Relaxed point defects in ScZrN2 (P4/mmm)

Each is one defect in a periodic cell, named by the atoms that it adds and removes. Nearby atoms may have rearranged, and its site needn't be the most stable one. Unless it was free, the lattice is the bulk crystal's, which may come from another functional.

O in place of one N atom (N33OSc17Zr17), relaxed in r2SCAN:
68
Lattice="3.2126 0 9.0632 6.4252 -6.4252 -4.5316 9.6378 3.2126 0" pbc="T T T"
Zr 11.243 -4.819 -2.257
N 3.213 -3.213 -2.266
N 6.432 -3.22 -2.276
N 9.631 -3.219 -2.275
N 12.851 -3.213 -2.268
N 16.069 -3.205 -2.275
Zr 8.031 -1.607 -2.263
Zr 11.245 -1.605 -2.259
Zr 14.457 -1.606 -2.262
Zr 8.03 -4.818 -2.19
N 8.029 -4.819 -0.011
N 11.246 -4.819 0.011
Sc 6.414 -3.203 0.002
Sc 9.637 -3.198 0
Sc 12.857 -3.207 -0.003
Sc 16.057 -3.219 0.003
N 4.811 -1.598 0.003
N 8.03 -1.601 0.001
N 11.245 -1.601 0
N 14.455 -1.604 0
Sc 3.246 -0.032 0.001
Sc 6.433 0.005 0.001
Sc 9.639 -0.001 0
Sc 12.846 -0.004 0
N 8.037 1.614 0.001
N 11.244 1.624 0
Sc 9.607 3.182 -0.001
Zr 11.245 -4.82 2.19
Zr 8.032 -4.819 2.257
N 6.425 -3.212 2.267
N 9.645 -3.22 2.275
N 12.844 -3.22 2.275
N 16.062 -3.213 2.268
Zr 4.82 -1.607 2.271
Zr 8.03 -1.605 2.261
Zr 11.244 -1.608 2.263
Zr 14.458 -1.605 2.258
N 3.205 0.008 2.257
N 6.425 0 2.265
N 9.637 0 2.265
N 12.851 0 2.267
Zr 8.031 1.605 2.273
Zr 11.245 1.608 2.269
N 8.047 -4.82 4.53
O 11.244 -4.819 4.532
N 14.441 -4.818 4.533
Sc 6.418 -3.218 4.531
Sc 9.604 -3.181 4.531
Sc 12.881 -3.182 4.533
Sc 16.063 -3.213 4.532
N 4.82 -1.611 4.531
N 8.039 -1.615 4.529
N 11.245 -1.624 4.531
N 14.451 -1.614 4.531
Sc 3.213 -0.015 4.532
Sc 6.437 -0.01 4.529
Sc 9.642 0.004 4.532
Sc 12.849 0.001 4.532
N 8.033 1.604 4.532
N 11.243 1.601 4.531
Zr 4.819 -1.606 6.794
Zr 8.031 -1.606 6.797
N 3.22 0.007 6.807
N 6.418 0.007 6.807
N 9.637 0 6.798
N 12.85 0 6.797
Zr 8.031 1.606 6.793
Zr 11.243 1.605 6.791

One N vacancy (N33Sc17Zr17), relaxed in r2SCAN:
67
Lattice="3.2126 0 9.0632 6.4252 -6.4252 -4.5316 9.6378 3.2126 0" pbc="T T T"
Zr 8.076 -4.775 -2.265
Zr 11.244 -4.819 -2.266
N 6.432 -3.216 -2.264
N 9.633 -3.207 -2.267
N 12.853 -3.214 -2.266
Zr 11.246 -1.621 -2.266
Zr 14.417 -1.556 -2.265
N 8.033 -4.816 0.001
N 11.246 -4.818 -0.003
Sc 6.426 -3.228 -0.002
Sc 9.637 -3.215 0.004
Sc 12.865 -3.212 -0.002
N 4.817 -1.607 0
N 8.031 -1.606 0
N 11.246 -1.605 0
N 14.457 -1.609 0.003
Sc 3.198 -0.001 0.002
Sc 6.426 0.002 -0.004
Sc 9.637 0.015 0.002
Sc 12.85 0 0
N 4.817 1.606 0.003
N 8.03 1.603 -0.001
N 11.244 1.609 -0.003
Sc 16.064 -3.213 0.065
Zr 8.036 -4.816 2.265
Zr 11.241 -4.807 2.266
N 6.423 -3.206 2.265
N 9.639 -3.214 2.266
N 12.854 -3.217 2.263
N 16.052 -3.207 2.26
Zr 4.817 -1.592 2.266
Zr 8.05 -1.606 2.264
Zr 11.231 -1.598 2.265
Zr 14.444 -1.602 2.268
N 3.21 0.001 2.266
N 6.43 -0.006 2.267
N 9.631 0.003 2.264
N 12.859 0.002 2.27
Zr 7.987 1.562 2.265
Zr 11.284 1.556 2.265
N 8.029 -4.817 4.532
N 11.249 -4.817 4.526
Sc 6.429 -3.218 4.525
Sc 9.637 -3.226 4.536
Sc 12.85 -3.214 4.526
Sc 16.078 -3.212 4.53
N 4.817 -1.607 4.529
N 8.031 -1.607 4.53
N 11.245 -1.605 4.533
N 14.459 -1.606 4.534
Sc 3.198 0 4.533
Sc 6.426 0.002 4.537
Sc 9.638 0.014 4.528
Sc 12.847 0.005 4.538
N 8.026 1.604 4.537
N 11.246 1.604 4.532
Zr 4.831 -1.611 6.795
Zr 8.045 -1.615 6.798
Zr 11.226 -1.607 6.799
N 3.224 -0.006 6.803
N 6.421 0.004 6.8
N 9.637 0.002 6.797
N 12.853 -0.006 6.798
N 16.055 -0.002 6.793
Zr 8.035 1.594 6.797
Zr 11.24 1.603 6.798
Sc 3.212 0 8.999
